Relaxed structures: Fr2K2OBr2

In Fr2K2OBr2, a fraction x of the Br atoms was replaced by Cl. Every composition used one cell of 7 atoms with 2 of these sites, and the atoms and the lattice relaxed.

Fr2K2OBr2 (I4/mmm), relaxed in HSE06 (our DFT code):
{"group": "I4/mmm", "cell": {"a": 5.361, "c": 18.438}, "sites": [["Br", "4e", 0, 0, 0.3736], ["Fr", "4e", 0, 0, 0.1527], ["K", "4c", 0, 0.5, 0], ["O", "2a", 0, 0, 0]]}

Fr2K2OBr2 (I4/mmm), relaxed in LDA (VASP):
{"group": "I4/mmm", "cell": {"a": 5.152, "c": 17.537}, "sites": [["Br", "4e", 0, 0, 0.3757], ["Fr", "4e", 0, 0, 0.1568], ["K", "4c", 0, 0.5, 0], ["O", "2a", 0, 0, 0]]}

Fr2K2OBr2 (I4/mmm), relaxed in rSCAN (VASP):
{"group": "I4/mmm", "cell": {"a": 5.321, "c": 18.249}, "sites": [["Br", "4e", 0, 0, 0.3758], ["Fr", "4e", 0, 0, 0.1543], ["K", "4c", 0, 0.5, 0], ["O", "2a", 0, 0, 0]]}

Fr2K2OBrCl (I4mm), relaxed in PBEsol (our DFT code):
{"group": "I4mm", "cell": {"a": 5.211, "c": 17.852}, "sites": [["Br", "2a", 0, 0, 0.3737], ["Cl", "2a", 0, 0, 0.622], ["Fr", "2a", 0, 0, 0.1554], ["Fr", "2a", 0, 0, 0.8439], ["K", "4b", 0, 0.5, 0.0024], ["O", "2a", 0, 0, 0.0001]]}

Fr2K2OBrCl (I4mm), relaxed in r2SCAN (our DFT code):
{"group": "I4mm", "cell": {"a": 5.266, "c": 18.023}, "sites": [["Br", "2a", 0, 0, 0.3751], ["Cl", "2a", 0, 0, 0.6213], ["Fr", "2a", 0, 0, 0.1555], ["Fr", "2a", 0, 0, 0.8434], ["K", "4b", 0, 0.5, 0.0024], ["O", "2a", 0, 0, 0]]}

Fr2K2OBrCl (I4mm), relaxed in LDA (VASP):
{"group": "I4mm", "cell": {"a": 5.095, "c": 17.285}, "sites": [["Br", "2a", 0, 0, 0.3755], ["Cl", "2a", 0, 0, 0.6218], ["Fr", "2a", 0, 0, 0.1577], ["Fr", "2a", 0, 0, 0.8404], ["K", "4b", 0, 0.5, 0.0026], ["O", "2a", 0, 0, 0.9994]]}

Fr2K2OBrCl (I4mm), relaxed in rSCAN (VASP):
{"group": "I4mm", "cell": {"a": 5.258, "c": 18.01}, "sites": [["Br", "2a", 0, 0, 0.3752], ["Cl", "2a", 0, 0, 0.621], ["Fr", "2a", 0, 0, 0.1553], ["Fr", "2a", 0, 0, 0.8436], ["K", "4b", 0, 0.5, 0.0025], ["O", "2a", 0, 0, 0]]}

Fr2K2OCl2 (I4/mmm), relaxed in HSE06 (our DFT code):
{"group": "I4/mmm", "cell": {"a": 5.241, "c": 17.937}, "sites": [["Cl", "4e", 0, 0, 0.3758], ["Fr", "4e", 0, 0, 0.1559], ["K", "4c", 0, 0.5, 0], ["O", "2a", 0, 0, 0]]}

Fr2K2OCl2 (I4/mmm), relaxed in LDA (VASP):
{"group": "I4/mmm", "cell": {"a": 5.037, "c": 17.014}, "sites": [["Cl", "4e", 0, 0, 0.3775], ["Fr", "4e", 0, 0, 0.1606], ["K", "4c", 0, 0.5, 0], ["O", "2a", 0, 0, 0]]}

Fr2K2OCl2 (I4/mmm), relaxed in rSCAN (VASP):
{"group": "I4/mmm", "cell": {"a": 5.194, "c": 17.715}, "sites": [["Cl", "4e", 0, 0, 0.3775], ["Fr", "4e", 0, 0, 0.158], ["K", "4c", 0, 0.5, 0], ["O", "2a", 0, 0, 0]]}
